Relaxed crystal structures

CaPrSi3 (Cmcm), relaxed in r2SCAN:
{"group": "Cmcm", "cell": {"a": 4.441, "b": 24.979, "c": 3.947}, "sites": [["Ca", "4c", 0, 0.2026, 0.25], ["Pr", "4c", 0, 0.9298, 0.25], ["Si", "4c", 0, 0.3262, 0.25], ["Si", "4c", 0, 0.5241, 0.25], ["Si", "4c", 0, 0.6189, 0.25]]}

CaPrSi3 (P21/m), relaxed in r2SCAN:
{"group": "P2_1/m", "cell": {"a": 4.594, "b": 3.932, "c": 12.605, "beta": 100.77}, "sites": [["Pr", "2e", 0.1987, 0.25, 0.4026], ["Ca", "2e", 0.9209, 0.25, 0.8593], ["Si", "2e", 0.3206, 0.25, 0.6538], ["Si", "2e", 0.6042, 0.25, 0.0453], ["Si", "2e", 0.5943, 0.25, 0.233]]}

CaPd2Si (Pnma), relaxed in r2SCAN:
{"group": "Pnma", "cell": {"a": 7.429, "b": 6.87, "c": 5.533}, "sites": [["Ca", "4c", 0.0242, 0.25, 0.1291], ["Pd", "8d", 0.1673, 0.0535, 0.6055], ["Si", "4c", 0.3745, 0.25, 0.8702]]}

CaRh2Si (Pnma), relaxed in r2SCAN:
{"group": "Pnma", "cell": {"a": 6.94, "b": 6.816, "c": 5.599}, "sites": [["Ca", "4c", 0.0177, 0.25, 0.1265], ["Rh", "8d", 0.1726, 0.0467, 0.617], ["Si", "4c", 0.3889, 0.25, 0.8708]]}

CaRhAl4Si2 (P4/mmm), relaxed in r2SCAN:
{"group": "P4/mmm", "cell": {"a": 4.12, "c": 8.362}, "sites": [["Ca", "1a", 0, 0, 0], ["Rh", "1b", 0, 0, 0.5], ["Al", "4i", 0, 0.5, 0.3314], ["Si", "2h", 0.5, 0.5, 0.1409]]}

Ca2Au6Si3 (P-62m), relaxed in r2SCAN:
{"group": "P-62m", "cell": {"a": 7.564, "c": 4.371}, "sites": [["Ca", "2c", "1/3", "2/3", 0], ["Au", "3f", 0.2172, 0, 0], ["Au", "3g", 0.6746, 0, 0.5], ["Si", "3g", 0.3561, 0, 0.5]]}

Ca2Au6Si3 (R-3c), relaxed in r2SCAN:
{"group": "R-3c", "cell": {"a": 8.285, "c": 20.893}, "sites": [["Ca", "12c", 0, 0, 0.0882], ["Au", "36f", 0.3112, 0.324, 0.1801], ["Si", "18e", 0.1781, 0, 0.25]]}

Sr2Au6Si3 (R-3c), no spin, relaxed in r2SCAN:
{"group": "R-3c", "cell": {"a": 8.45, "c": 21.042}, "sites": [["Sr", "12c", 0, 0, 0.089], ["Au", "36f", 0.3077, 0.3211, 0.1793], ["Si", "18e", 0.1775, 0, 0.25]]}

CaCu2Si2 (I4/mmm), relaxed in r2SCAN:
{"group": "I4/mmm", "cell": {"a": 4.029, "c": 9.858}, "sites": [["Ca", "2a", 0, 0, 0], ["Cu", "4d", 0, 0.5, 0.25], ["Si", "4e", 0, 0, 0.38]]}

CaCu2Si2 (I4/mmm), relaxed in PBEsol:
{"group": "I4/mmm", "cell": {"a": 4.005, "c": 9.81}, "sites": [["Ca", "2a", 0, 0, 0], ["Cu", "4d", 0, 0.5, 0.25], ["Si", "4e", 0, 0, 0.3796]]}
